Relaxed structures: P4/mbm Ta3B2(100) on Imma SiB3(100)

4 cells of Ta3B2(100) on 1 of SiB3(100), with [010] along [001]; the film is strained by +0.5% and −4.4% in the plane and +1.0% along its normal. The learned potential PET-MAD placed the film on the substrate, for up to three pairs of terminations. DFT then relaxed up to 6 Å on each side of the interface, with the rest of the substrate held and the rest of the film rigid, and the same atoms of each slab alone.

The strained slab of P4/mbm Ta3B2(100) alone (32 B and 48 Ta atoms), relaxed in r2SCAN+rVV10:
80
Lattice="6.1996 0 0 0 12.5422 0 0 0 25.6" pbc="T T F"
B 0.502 0.002 7.019
B 0.502 3.137 7.019
B 0.502 6.273 7.019
B 0.502 9.408 7.019
Ta 5.06 1.569 7.249
Ta 5.06 4.705 7.249
Ta 5.06 7.84 7.249
Ta 5.06 10.976 7.249
Ta 1.91 1.569 8.008
Ta 1.91 4.705 8.008
Ta 1.91 7.841 8.008
Ta 1.91 10.976 8.008
B 3.7 0.002 8.539
B 3.7 3.137 8.539
B 3.7 6.273 8.539
B 3.7 9.408 8.539
Ta 6.065 0.002 9.243
Ta 6.065 3.137 9.243
Ta 6.065 6.273 9.243
Ta 6.065 9.408 9.243
B 2.305 0.002 9.82
B 2.305 3.137 9.82
B 2.305 6.273 9.82
B 2.305 9.408 9.82
Ta 4.043 1.569 10.323
Ta 4.043 4.705 10.323
Ta 4.043 7.84 10.323
Ta 4.043 10.976 10.323
Ta 0.995 1.57 11.203
Ta 0.995 4.705 11.203
Ta 0.995 7.841 11.203
Ta 0.995 10.976 11.203
B 5.393 0.002 11.657
B 5.393 3.137 11.657
B 5.393 6.273 11.657
B 5.393 9.408 11.657
Ta 2.97 0.001 12.335
Ta 2.97 3.136 12.335
Ta 2.97 6.272 12.335
Ta 2.97 9.407 12.335
B 0.545 0.005 13.012
B 0.545 3.14 13.012
B 0.545 6.276 13.012
B 0.545 9.411 13.012
Ta 4.97 1.569 13.434
Ta 4.97 4.705 13.434
Ta 4.97 7.84 13.434
Ta 4.97 10.976 13.434
Ta 1.863 1.569 14.335
Ta 1.863 4.705 14.335
Ta 1.863 7.841 14.335
Ta 1.863 10.976 14.335
B 3.636 0.001 14.745
B 3.636 3.137 14.745
B 3.636 6.272 14.745
B 3.636 9.408 14.745
Ta 6.08 0.001 15.446
Ta 6.08 3.136 15.446
Ta 6.08 6.272 15.446
Ta 6.08 9.408 15.446
B 2.246 0 16.17
B 2.246 3.135 16.17
B 2.246 6.271 16.17
B 2.246 9.406 16.17
Ta 4.011 1.567 16.512
Ta 4.011 4.703 16.512
Ta 4.011 7.838 16.512
Ta 4.011 10.974 16.512
Ta 0.938 1.569 17.476
Ta 0.938 4.704 17.476
Ta 0.938 7.84 17.476
Ta 0.938 10.975 17.476
B 5.318 0.001 17.675
B 5.318 3.137 17.675
B 5.318 6.272 17.675
B 5.318 9.408 17.675
Ta 3.141 0.002 18.54
Ta 3.141 3.138 18.54
Ta 3.141 6.273 18.54
Ta 3.141 9.409 18.54
